Relaxed surfaces of La2Ti3O9 (I23)

Miller indices refer to the conventional cell with roughly a = 9.1 Å. A slab's termination, or an adsorbate's site, needn't be the most stable one. Unless it was free, the lattice is the bulk crystal's, which may come from another functional.

A (111) slab (16 La, 72 O and 24 Ti atoms), relaxed in r2SCAN with the first 46 atoms held:
112
Lattice="12.8287 0 0 6.4144 11.11 0 0 0 25.7345" pbc="T T F"
O 6.414 1.053 10.842
O 4.119 5.029 10.842
O 8.71 5.029 10.842
Ti 15.033 4.976 10.916
Ti 9.622 6.713 10.916
Ti 13.832 10.531 10.916
La 3.898 2.25 11.689
La 8.931 2.25 11.689
La 6.414 6.609 11.689
Ti 11.826 4.282 11.897
Ti 16.036 8.1 11.897
Ti 10.624 9.837 11.897
O 12.829 2.651 11.972
O 11.172 6.182 11.987
O 14.718 6.585 11.987
O 12.596 9.454 11.987
O 8.71 9.785 11.972
O 16.947 9.785 11.972
O 8.071 0.138 12.677
O 2.499 4.051 12.677
O 8.674 6.92 12.677
O 4.525 0.273 13.057
O 10.57 1.036 13.144
O 2.026 1.439 13.144
O 10.33 3.783 13.057
O 4.388 7.055 13.057
O 6.647 8.636 13.144
La 0 0 13.18
Ti 13.832 3.124 13.535
O 12.829 4.756 13.461
Ti 8.619 8.679 13.535
O 10.533 8.732 13.461
O 15.124 8.732 13.461
Ti 16.036 10.416 13.535
La 10.312 5.954 14.307
La 15.345 5.954 14.307
La 12.829 10.313 14.307
Ti 3.207 0.694 14.516
Ti 10.624 2.431 14.516
Ti 5.411 7.986 14.516
O 12.596 2.047 14.605
O 4.119 2.378 14.591
O 8.71 2.378 14.591
O 6.414 6.354 14.591
O 17.587 9.885 14.605
O 8.304 10.288 14.605
O 9.421 0.116 7.599
O 1.805 2.893 7.599
O 8.017 8.101 7.599
O 6.579 1.425 7.736
O 4.359 4.7 7.736
O 8.305 4.985 7.736
O 11.042 3.945 7.91
O 16.72 7.59 7.91
O 10.724 10.685 7.91
La 6.414 3.703 7.992
Ti 8.209 0.905 8.551
Ti 3.094 3.548 8.551
Ti 7.94 6.656 8.551
Ti 5.306 0.559 8.973
La 12.769 3.11 9.043
Ti 9.692 4.316 8.973
Ti 4.245 6.236 8.973
La 16.58 9.504 9.043
La 9.137 9.607 9.043
O 4.512 2.384 9.107
O 8.508 2.716 9.107
O 15.216 5.509 9.105
O 6.222 6.01 9.107
O 9.992 6.288 9.105
O 13.279 10.423 9.105
O 9.033 0.308 10.204
O 2.165 3.133 10.204
O 8.045 7.669 10.204
O 3.972 0.047 10.437
O 10.802 3.417 10.437
O 4.469 7.646 10.437
O 13.033 5.009 10.495
O 10.65 8.429 10.495
O 14.803 8.782 10.495
La 12.829 7.407 10.567
O 14.481 3.792 15.284
O 8.872 7.783 15.284
O 15.133 10.645 15.284
O 11.069 4.117 15.561
O 16.558 7.527 15.561
O 10.86 10.576 15.561
La 6.414 3.703 15.921
O 6.57 0.92 16.15
O 3.926 4.961 16.15
O 8.748 5.23 16.15
O 2.786 1.144 16.374
O 10.445 1.841 16.374
O 6.012 8.125 16.374
Ti 8.475 1.096 16.494
Ti 3.126 3.222 16.494
Ti 7.642 6.791 16.494
La 12.774 3.025 16.933
La 9.062 9.645 16.933
La 16.65 9.55 16.933
Ti 4.802 0.802 16.956
Ti 9.733 3.758 16.956
Ti 4.708 6.55 16.956
O 4.791 2.656 17.296
O 8.133 2.821 17.296
O 6.319 5.633 17.296
O 8.929 0.053 17.825
O 1.996 3.351 17.825
O 8.318 7.706 17.825
O 10.955 3.926 18.168
O 16.78 7.524 18.168
O 10.751 10.77 18.168

A (110) slab (16 La, 72 O and 24 Ti atoms), relaxed in r2SCAN with the first 44 atoms held:
112
Lattice="9.0713 0 0 0 12.8287 0 0 0 28.4687" pbc="T T F"
Ti 0 1.003 12.03
Ti 4.536 7.417 12.03
O 1.602 2.026 12.684
O 6.138 8.441 12.684
O 6.467 4.155 12.916
O 1.931 10.57 12.916
O 7.469 1.656 13.054
O 2.933 8.071 13.054
Ti 4.536 4.21 13.231
Ti 0 10.624 13.231
O 4.536 2.296 13.323
O 0 4.119 13.323
O 2.604 4.525 13.286
O 0 8.71 13.323
O 4.536 10.533 13.323
O 7.14 10.94 13.286
La 2.756 0 13.544
O 4.797 6.182 13.526
La 7.292 6.414 13.544
O 0.262 12.596 13.526
Ti 1.418 3.207 14.234
Ti 7.653 3.207 14.234
Ti 3.117 9.622 14.234
Ti 5.954 9.622 14.234
La 7.292 0 14.925
O 4.797 0.233 14.943
La 2.756 6.414 14.925
O 0.262 6.647 14.943
O 0 2.296 15.146
O 4.536 4.119 15.146
O 4.536 8.71 15.146
O 0 10.533 15.146
O 2.604 1.889 15.182
Ti 4.536 2.204 15.237
O 7.14 8.304 15.182
Ti 0 8.619 15.237
O 7.469 4.758 15.415
O 2.933 11.172 15.415
O 6.467 2.259 15.552
O 1.931 8.674 15.552
O 1.602 4.388 15.785
O 6.138 10.802 15.785
Ti 0 5.411 16.439
Ti 4.536 11.826 16.439
O 7.852 7.923 7.203
O 7.509 3.018 7.766
Ti 7.247 9.297 8.111
O 5.414 9.549 8.071
Ti 5.691 3.104 8.338
O 4.338 4.258 8.312
O 5.165 6.673 8.628
O 0.201 0.757 8.655
O 2.615 8.461 8.739
La 7.577 6.238 8.795
O 7.835 10.97 8.761
Ti 4.339 8.3 8.903
La 2.564 0.668 9.022
Ti 8.955 2.789 8.977
O 5.041 1.624 9.168
O 1.78 2.734 9.162
O 1.648 11.29 9.289
O 0.103 4.696 9.387
O 7.429 8.453 9.719
Ti 9.036 12.034 9.685
O 6.318 4.094 9.779
Ti 4.702 5.303 9.979
O 4.404 8.944 10.69
La 1.843 9.351 10.745
O 8.602 2.515 10.76
O 3.358 6.381 10.818
O 7.772 0.02 10.978
O 1.382 0.217 11.044
La 1.688 4.135 11.117
O 5.885 6.326 11.114
La 6.556 10.27 11.067
La 6.115 2.257 11.307
O 4.16 3.902 11.259
O 8.909 10.498 11.268
O 4.374 2.331 17.2
O 8.696 8.927 17.209
La 1.579 10.571 17.162
La 2.02 2.558 17.402
O 1.35 6.502 17.355
La 6.223 8.693 17.352
O 5.918 12.612 17.425
O 3.237 12.809 17.491
La 6.379 3.478 17.723
O 7.894 6.448 17.65
O 4.067 10.314 17.709
O 8.939 3.884 17.779
Ti 0.167 7.526 18.489
O 2.893 4.376 18.75
O 1.782 8.735 18.689
Ti 4.501 0.795 18.784
O 4.639 8.133 19.082
O 6.183 1.539 19.179
O 6.315 10.095 19.306
O 0.506 11.205 19.301
La 7.1 12.16 19.447
Ti 4.42 10.04 19.492
Ti 8.875 4.529 19.566
O 3.3 1.859 19.707
O 7.15 4.368 19.729
La 3.041 6.591 19.674
O 0.629 6.155 19.84
O 4.737 12.072 19.814
Ti 1.156 9.725 20.131
O 8.873 8.571 20.157
O 0.879 3.279 20.397
Ti 2.712 3.532 20.358
O 2.973 9.81 20.702
O 3.317 4.906 21.265

A (411) slab (20 La, 90 O and 30 Ti atoms), relaxed in r2SCAN with the first 54 atoms held:
140
Lattice="12.8287 0 0 -6.4144 13.6069 0 0 0 26.3399" pbc="T T F"
O 3.916 8.765 11.207
Ti 9.622 5.575 11.306
La 6.414 4.803 11.416
O -3.916 9.203 11.362
Ti 5.411 10.017 11.372
La 2.517 2.105 11.498
La 10.312 2.105 11.498
O 1.889 4.51 11.474
O 6.647 11.514 11.624
Ti -4.21 11.15 11.772
O -2.296 11.236 11.803
O 2.296 11.236 11.803
La 0 6.105 11.877
O 8.071 6.627 11.873
O 6.414 1.942 11.96
O 8.674 3.937 11.985
O 4.525 6.297 12.106
O -0.233 12.85 12.096
O 4.388 3.608 12.217
O 6.414 8.642 12.253
O -4.119 12.954 12.411
Ti -2.204 13.041 12.441
O 4.119 12.954 12.411
Ti 7.417 0.566 12.841
Ti 3.207 5.008 12.908
O -2.259 6.422 12.863
O 4.758 10.448 13.224
O 3.916 1.205 13.345
O 2.026 6.532 13.251
Ti 3.207 11.622 13.444
O 8.913 1.644 13.5
Ti 5.411 2.457 13.51
La 3.898 8.153 13.636
La 8.931 8.153 13.636
O -4.525 10.557 13.612
La 0 10.851 13.554
O 6.647 3.955 13.762
Ti 8.619 3.59 13.911
O 2.296 3.676 13.941
O 10.533 3.676 13.941
La 6.414 12.153 14.015
O 1.656 12.674 14.011
O 0 7.989 14.098
O 2.259 9.984 14.123
O -0.233 5.291 14.234
O -1.889 12.345 14.244
O 6.414 1.082 14.391
O -2.026 9.655 14.355
O 4.119 5.395 14.549
O 8.71 5.395 14.549
Ti -2.204 5.481 14.579
Ti 1.003 6.614 14.98
Ti -3.207 11.056 15.046
O 4.155 12.47 15.001
O 9.824 0.941 7.13
O -0.137 0.339 7.802
O -1.931 5.347 7.82
O 2.632 0.408 8.049
O -0.278 2.822 8.078
Ti 11.013 1.317 8.195
O -3.231 8.262 8.309
Ti 1.186 1.579 8.555
Ti -2.967 6.571 8.698
O 3.7 8.194 8.7
O -1.489 12.046 8.838
Ti -1.172 4.165 8.974
Ti -2.995 12.928 9.237
O 10.338 2.779 9.311
O 2.209 3.011 9.293
La 6.344 12.224 9.281
O 0.304 5.18 9.429
O 3.941 5.279 9.365
O 1.861 12.049 9.405
Ti 2.168 5.006 9.707
O 8.699 5.509 9.679
La 0.224 13.472 9.74
O 10.841 0.193 9.815
O -4.133 11.612 9.829
La -2.002 9.55 9.909
La 2.12 9.54 9.941
O 6.523 9.557 9.899
O 6.122 6.845 10.045
Ti 4.107 7.089 9.958
O 4.401 11.148 10.12
O 0.926 0.879 10.2
O 2.14 6.826 10.316
O -2.083 6.904 10.291
O 4.12 0.364 10.637
Ti 3.225 12.545 10.645
Ti 7.253 8.085 10.727
O -0.017 9.255 10.893
O 8.437 0.5 11.13
O -1.627 4.397 11.072
O 4.786 2.866 15.357
O -2.534 7.267 15.526
Ti -0.943 8.488 15.549
O -4.412 12.636 15.464
La 0.138 3.364 15.552
O 2.451 7.759 15.552
La 9.07 0.451 15.659
La 3.968 0.605 15.726
Ti 3.271 3.996 15.656
O 8.341 2.955 15.818
O 11.41 1.544 15.886
O 0.212 9.979 15.925
La 6.256 4.975 15.987
O -4.242 9.651 15.996
Ti 2.406 9.719 16.033
O 4.209 9.718 16.054
O 1.772 5.24 16.159
O 2.299 2.432 16.361
O -1.941 4.718 16.447
O -0.128 7.126 16.485
O 6.261 11.573 16.452
O 5.538 7.153 16.703
O -2.401 11.288 16.705
O 2.297 11.404 16.889
Ti 9.447 3.684 17.078
O 4.241 4.701 17.138
Ti 4.363 11.601 17.079
Ti -5.016 12.53 17.348
La 3.301 6.763 17.407
La 6.385 9.244 17.365
Ti -3.371 9.859 17.635
O 4.042 13.336 17.649
O 2.789 0.141 17.716
Ti 11.532 1.32 17.656
O -0.001 2.698 17.812
O 8.521 5.032 17.772
La -2.56 6.727 17.8
O 1.917 8.922 17.846
O -1.649 9.004 17.877
O 0.296 0.199 18.114
Ti 1.703 1.76 18.143
La 0.335 10.326 18.119
O 10.028 2.376 18.177
O 8.62 8.29 18.205
O 4.835 10.586 18.44
O -4.606 11.044 18.389
O 2.37 2.443 19.474

A (301) slab (16 La, 72 O and 24 Ti atoms), relaxed in r2SCAN with the first 42 atoms held:
112
Lattice="9.0713 0 0 4.5356 14.3429 0 0 0 27.1143" pbc="T T F"
O 4.797 6.267 11.598
Ti 4.536 11.563 11.674
O 9.071 11.686 11.715
La 7.292 6.355 11.814
O 6.467 11.306 11.864
Ti 4.536 8.157 12.034
Ti 7.653 12.909 12.123
Ti 10.49 12.909 12.123
Ti 9.071 3.317 12.212
O 1.931 0.168 12.381
La 2.756 5.12 12.432
O 9.071 14.132 12.531
O 9.333 5.208 12.648
Ti 4.536 14.254 12.571
O 4.274 9.931 12.819
O 7.14 0.003 12.878
La 10.851 9.731 12.94
O 2.933 7.534 13.076
O 6.138 8.03 13.242
O 4.536 12.501 13.346
O 1.289 2.869 13.557
O 7.782 2.869 13.557
O 9.071 7.579 13.768
O 10.674 12.05 13.872
O 7.469 12.546 14.038
O 7.14 5.734 14.237
La 6.315 10.349 14.175
O 8.81 10.149 14.295
O 0.262 0.53 14.466
Ti 9.071 5.826 14.543
O 4.536 5.948 14.584
La 2.756 0.618 14.683
O 1.931 5.569 14.733
Ti 9.071 2.42 14.903
Ti 3.117 7.171 14.991
Ti 5.954 7.171 14.991
Ti 9.071 11.923 15.08
O 11.003 8.774 15.25
La 11.827 13.725 15.3
O 4.536 8.394 15.399
Ti 9.071 8.517 15.44
O 9.333 13.813 15.516
O 10.921 13.711 7.791
O 6.372 9.623 8.13
O 3.263 9.737 8.138
O 10.136 5.921 8.152
O 3.926 0.911 8.528
O 2.544 3.133 8.468
O 4.421 7.329 8.476
O 5.061 4.417 8.671
O 8.719 3.764 8.761
La 11.215 7.755 8.794
O 9.402 11.834 8.776
Ti 9.544 13.717 8.833
La 11.89 11.872 8.906
Ti 4.345 2.657 9.037
Ti 4.928 9.221 9.002
Ti 1.45 4.439 9.077
O 6.249 2.329 9.292
Ti 7.08 4.044 9.328
O 6.748 5.922 9.634
Ti 4.78 5.995 9.613
La 7.432 11.002 9.67
O 4.88 10.988 9.824
O 2.881 5.623 9.982
La 1.871 1.112 10.182
O 7.46 13.32 10.213
O 10.583 13.841 10.405
O 5.787 8.502 10.628
O 4 2.507 10.803
O 3.101 8.564 10.771
O 1.349 3.653 10.889
O 4.54 13.336 10.932
O 7.347 3.923 11.186
O 11.673 11.503 11.365
O 8.846 1.562 11.451
La 6.255 1.694 11.548
La 6.248 4.027 15.598
O 8.859 4.166 15.673
O 7.138 8.568 15.749
O 7.394 1.818 15.969
O 1.39 2.114 16.186
O 9.073 6.737 16.18
O 4.001 3.116 16.266
O 7.551 11.498 16.31
O 10.246 11.553 16.512
O 6.039 6.233 16.718
La 1.89 4.644 16.937
O 2.918 6.758 16.905
O 2.972 0.16 17.251
O 9.404 9.063 17.295
La 2.886 9.075 17.46
O 11.244 14.166 17.48
O 5.072 13.902 17.566
Ti 9.33 14.05 17.552
Ti 1.264 1.241 17.788
Ti 7.067 1.682 17.827
O 6.232 3.365 17.818
Ti 4.257 2.958 18.059
La 6.627 12.323 18.147
La 7.328 8.155 18.195
Ti 9.418 10.816 18.156
Ti 4.976 6.315 18.281
O 4.83 8.201 18.354
O 5.106 1.3 18.533
O 8.714 1.931 18.506
O 3.897 4.753 18.524
O 2.489 2.491 18.552
O 8.918 12.697 18.658
O 7.73 10.299 18.93
O 10.861 10.404 19.03
O 6.343 6.318 19.332

A (211) slab (12 La, 54 O and 18 Ti atoms), relaxed in r2SCAN with the first 33 atoms held:
84
Lattice="7.8559 0 0 0 12.8287 0 0 0 26.6366" pbc="T T F"
O 3.046 6.647 11.314
O 3.363 2.296 11.41
Ti 3.437 8.619 11.357
O 3.363 10.533 11.41
O 0.427 2.026 11.523
O 1.889 12.596 12.132
La 6.829 3.898 12.335
La 6.829 8.931 12.335
O 1.874 4.119 12.463
O 1.874 8.71 12.463
Ti 1.8 10.624 12.515
O 4.508 4.758 12.563
O 7.112 0 12.735
La 4.21 0 12.991
O 4.508 8.304 12.966
Ti 3.437 3.207 13.094
Ti 0.819 1.003 13.209
O 5.198 2.259 13.302
O 5.578 10.802 13.436
La 3.082 6.414 13.788
O 2.58 1.656 13.926
O 0.341 10.33 13.867
O 7.817 2.499 14.136
O 2.96 10.94 14.061
Ti 7.037 11.826 14.367
Ti 4.418 9.622 14.482
O 0.744 0 14.841
O 3.046 4.155 14.824
O 5.665 0.233 15.017
Ti 6.056 2.204 15.061
O 5.982 4.119 15.113
O 5.982 8.71 15.113
O 3.046 8.441 15.227
O 5.43 8.701 7.723
O 6.039 3.462 7.825
O 7.411 6.265 8.19
O 1.785 11.177 8.773
Ti 6.603 4.715 8.894
Ti 6.111 7.653 8.928
La 4.168 10.282 8.893
O 5.032 6.073 9.031
O 6.781 11.277 9.003
La 4.129 2.632 9.05
O 1.921 1.925 9.279
La 1.634 6.501 9.348
Ti 0.325 10.192 9.313
O 2.748 8.583 9.528
O 7.797 8.375 9.568
O 2.935 4.445 9.702
O 0.282 4.414 10.048
La 0.632 0.186 10.128
O 5.542 3.924 10.341
O 5.242 8.759 10.361
Ti 1.731 3.272 10.739
Ti 4.66 5.638 10.909
O 0.389 10.601 11.102
O 6.241 6.356 11.407
La 1.581 2.666 16.01
O 4.252 6.193 15.961
La 1.568 10.357 16.063
O 4.48 10.536 16.14
O 4.535 2.281 16.221
O 0.806 5.181 16.226
O 7.16 11.232 16.205
Ti 4.369 4.234 16.392
La 6.643 6.547 16.519
O 7.178 1.955 16.675
Ti 3.545 7.762 17.082
Ti 6.084 9.759 17.073
O 7.79 8.783 17.15
La 5.626 0.001 17.485
O 2.909 4.014 17.463
O 5.697 4.495 17.717
O 5.182 8.115 17.691
O 2.495 9.152 17.752
Ti 1.366 5.175 17.937
Ti 6.725 3.016 18.193
O 2.578 6.665 18.209
O 5.885 10.825 18.438
O 0.578 3.539 18.534
O 0.066 6.372 18.491
Ti 1.054 8.09 18.653
O 5.98 1.678 19.027
O 0.815 8.75 20.109

A (310) slab (16 La, 72 O and 24 Ti atoms), relaxed in r2SCAN with the first 44 atoms held:
112
Lattice="9.0713 0 0 -4.5356 14.3429 0 0 0 26.7053" pbc="T T F"
O -0.262 4.999 11.205
La 6.315 5.12 11.405
O 7.469 0.481 11.459
O 0 14.132 11.504
La -1.78 9.731 11.913
O 1.602 0.315 11.955
O 4.797 9.515 12.001
Ti 0 1.523 12.082
O 4.536 12.501 12.319
O 6.467 7.43 12.362
Ti 0 12.46 12.442
O 1.289 2.869 12.531
O 7.782 2.869 12.531
O 2.604 7.926 12.528
O -1.931 12.154 12.534
Ti 4.536 7.62 12.619
O 0 7.579 12.742
O 1.931 12.65 12.699
Ti 0 4.214 12.979
O 1.602 5.422 13.106
La 2.756 10.349 13.148
O 0.262 10.565 13.06
O -1.602 5.256 13.602
O 4.536 5.948 13.557
La 6.315 0.618 13.656
O 8.81 0.738 13.856
Ti -1.418 7.171 13.965
Ti 1.418 7.171 13.965
O -0.262 13.605 14.074
O -1.602 9.087 14.327
La -2.756 13.725 14.274
O 4.536 8.394 14.373
La 2.756 3.994 14.782
O 1.602 8.921 14.824
O 0.262 3.778 14.87
Ti 0 10.129 14.951
O 1.931 1.693 15.231
O 0 6.764 15.188
Ti 4.536 6.723 15.31
O 7.14 2.189 15.396
O 2.604 6.417 15.402
O -1.289 11.474 15.399
O 1.289 11.474 15.399
Ti 0 1.883 15.488
O 4.529 3.788 7.513
O 7.738 3.218 7.891
O 1.829 2.779 8.047
O 3.385 6.218 8.174
La -2.973 12.08 8.231
O -0.393 12.08 8.15
Ti 6.08 4.113 8.342
Ti 2.924 4.407 8.353
O 4.124 10.87 8.396
O 1.034 5.09 8.725
Ti 0.308 3.433 8.795
La 1.674 10.856 8.892
O 4.673 0.73 9.013
O 6.089 5.796 8.99
Ti 4.534 7.163 9.241
La 6.96 1.116 9.31
O 5.717 8.611 9.375
O 1.918 13.105 9.448
O 3.169 8.564 9.569
Ti -0.102 13.287 9.559
O -2.017 13.635 9.646
O 5.965 3.234 9.908
O 4.537 13.276 9.895
Ti 4.478 9.87 10.01
O 0.204 2.097 10.091
O 3.143 4.071 10.074
O -2.952 11.122 10.233
La 2.889 1.628 10.334
O 0.045 11.612 10.675
O 2.903 10.981 10.776
La 1.672 6.217 10.897
O 4.308 6.516 10.911
Ti 3.115 12.885 11.144
Ti -3.125 12.912 11.203
O 4.488 1.937 15.516
O 4.341 11.247 15.526
O 6.423 6.988 15.693
Ti 0.059 12.919 15.827
O 1.639 14.044 15.871
O 4.864 4.904 16.003
La 5.93 9.692 16.099
O 0.126 0.012 16.208
La 7.519 4.604 16.187
O -1.51 13.853 16.42
Ti 3.234 1.516 16.756
O -0.179 9.441 16.789
O 4.245 7.793 16.872
La 3.103 12.375 17.036
Ti 6.187 1.387 17.077
La 1.912 8.076 17.075
O -0.063 2.398 17.196
O 2.973 3.43 17.208
O 6.105 3.213 17.727
Ti 4.576 4.225 17.696
O 0.436 12.435 17.682
O 4.6 0.956 17.947
Ti 6.011 7.013 17.864
Ti 0.219 0.563 17.964
O -1.592 6.024 17.961
O 7.34 0.486 18.169
O -2.716 8.673 18.192
Ti 0.235 10.664 18.165
O 1.973 10.084 18.3
O 1.948 1.039 18.379
O -3.996 13.133 18.49
O 4.699 5.726 18.636
La -1.618 13.301 18.813
O -0.974 11.076 19.368
